Relaxed crystal structures

V8GaC4 (P-3m1), relaxed in r2SCAN:
{"group": "P-3m1", "cell": {"a": 2.875, "c": 20.131}, "sites": [["Ga", "1a", 0, 0, 0], ["V", "2d", "1/3", "2/3", 0.1078], ["V", "2d", "1/3", "2/3", 0.7791], ["V", "2d", "1/3", "2/3", 0.3312], ["V", "2d", "1/3", "2/3", 0.555], ["C", "2c", 0, 0, 0.1645], ["C", "2c", 0, 0, 0.3881]]}
